Relaxed structures from a DFT study of Ta on Zn's site in ZnO (P63mc)

They can include metastable forms, forms that only their symmetry keeps from distorting, and reference structures, such as a clean host or a free molecule. Many lattices were held, and may come from another functional. Learned potentials proposed many of the starting structures, and made any amorphous part.

A supercell with the defect (70 O, 1 Ta and 69 Zn atoms, charge +3), relaxed in r2SCAN:
140
Lattice="0 11.2078 -5.2115 8.0885 -8.4059 -5.2115 -8.0885 -8.4059 -5.2115" pbc="T T T"
O 0.014 -9.34 -13.656
O -0.003 -3.734 -13.642
Zn -0.05 -7.503 -13.027
Zn -1.63 -4.661 -13.001
Zn 1.62 -4.608 -13.022
Zn -3.214 -1.881 -13.049
Zn 0.005 -1.848 -12.99
Zn 3.23 -1.846 -12.986
O 0.01 -13.05 -11.068
O 0.021 -7.465 -11.091
O 3.214 -7.464 -11.093
O 1.618 -4.696 -11.086
O -3.212 -1.873 -11.071
O -1.605 0.917 -11.065
O 4.839 0.918 -11.064
O -1.603 -10.259 -11.047
O 1.618 -10.269 -11.047
O -3.222 -7.463 -11.047
O -1.603 -4.675 -11.044
O 0.017 -1.876 -11.016
O 3.219 -1.875 -11.014
O 1.617 0.91 -11.032
O -4.846 0.93 -10.943
Ta -6.47 1.872 -10.69
Zn -0.11 -14.832 -10.369
Zn -1.616 -12.118 -10.426
Zn 1.617 -12.121 -10.399
Zn 0.015 -9.329 -10.415
Zn -1.594 -6.537 -10.424
Zn 1.618 -6.541 -10.407
Zn 0.013 -3.751 -10.416
Zn 3.222 -3.751 -10.416
Zn -3.213 -3.747 -10.425
Zn -4.819 -1.082 -10.382
Zn -1.602 -0.944 -10.417
Zn 1.616 -0.937 -10.355
Zn 4.839 -0.943 -10.415
Zn -3.096 1.915 -10.383
Zn 0.015 1.866 -10.429
Zn 3.217 1.866 -10.429
Zn 6.331 1.914 -10.383
O -6.471 1.871 -8.749
O -1.607 -6.541 -8.453
O 4.843 -6.543 -8.453
O -6.471 -3.734 -8.469
O -3.232 -3.727 -8.452
O 6.468 -3.728 -8.453
O -1.629 4.668 -8.462
O 1.618 4.663 -8.453
O 4.864 4.667 -8.462
O -1.607 -12.145 -8.45
O 1.617 -12.148 -8.433
O -3.225 -9.33 -8.438
O 0.01 -9.335 -8.447
O 3.225 -9.334 -8.448
O -4.838 -6.532 -8.444
O 1.619 -6.538 -8.449
O 0.002 -3.748 -8.441
O 3.232 -3.749 -8.441
O -4.867 -0.936 -8.446
O -1.636 -0.924 -8.44
O 4.872 -0.924 -8.439
O -3.245 1.878 -8.442
O -0.014 1.877 -8.449
O 3.25 1.876 -8.448
O 6.48 1.878 -8.443
O -4.849 4.673 -8.432
O 1.618 -0.929 -8.338
Zn -4.779 -10.318 -7.95
Zn -1.587 -10.281 -7.831
Zn 1.619 -10.279 -7.805
Zn 4.821 -10.28 -7.831
Zn -3.209 -7.456 -7.825
Zn 0.009 -7.472 -7.818
Zn 3.227 -7.472 -7.816
Zn -1.622 -4.677 -7.827
Zn 1.616 -4.681 -7.81
Zn 4.857 -4.678 -7.828
Zn -4.85 -4.641 -7.832
Zn -6.472 -1.89 -7.792
Zn -3.237 -1.874 -7.804
Zn -0.05 -1.894 -7.842
Zn 3.284 -1.897 -7.846
Zn 6.472 -1.875 -7.803
Zn -4.806 0.902 -7.82
Zn -1.613 0.937 -7.809
Zn 4.848 0.937 -7.807
Zn 1.617 0.997 -7.847
Zn -3.225 3.745 -7.789
Zn -0.007 3.749 -7.83
Zn 3.243 3.746 -7.832
Zn -1.642 6.527 -7.836
Zn 1.62 6.511 -7.833
O -4.864 -4.645 -5.858
O -0.01 3.754 -5.851
O 3.245 3.754 -5.851
O -1.64 6.533 -5.858
O 1.618 6.557 -5.853
O -3.255 -7.477 -5.846
O -0.005 -7.479 -5.842
O 3.24 -7.479 -5.841
O 6.492 -7.477 -5.845
O -1.637 -4.67 -5.846
O 1.618 -4.678 -5.834
O 4.873 -4.67 -5.846
O -3.248 -1.851 -5.836
O -0.025 -1.879 -5.808
O 3.259 -1.878 -5.808
O -1.629 0.944 -5.837
O 1.618 0.969 -5.809
O -3.249 3.731 -5.832
O -6.471 -7.457 -5.73
Zn 1.616 -0.928 -5.66
O -0.007 9.336 -5.731
Zn 1.617 -6.554 -5.221
Zn -1.604 -6.531 -5.224
Zn 4.839 -6.532 -5.224
Zn -4.746 -6.43 -5.16
Zn -0.007 -3.777 -5.231
Zn 3.244 -3.775 -5.232
Zn -3.238 -3.712 -5.216
Zn -4.867 -0.922 -5.205
Zn -1.649 -0.911 -5.219
Zn 4.887 -0.913 -5.221
Zn -3.258 1.868 -5.214
Zn -0.035 1.9 -5.226
Zn 3.271 1.899 -5.226
Zn -1.639 4.66 -5.215
Zn 1.618 4.656 -5.233
Zn -0.032 7.326 -5.17
O -3.247 -3.738 -3.238
O 0.003 -3.747 -3.234
O 3.234 -3.748 -3.235
O -1.628 -0.923 -3.227
O -0.014 1.874 -3.232
Zn -0.078 -1.911 -2.733
Zn 1.619 1.026 -2.738
Zn -1.642 0.95 -2.611
Zn -0.003 3.766 -2.618
O 1.618 -0.931 -2.459
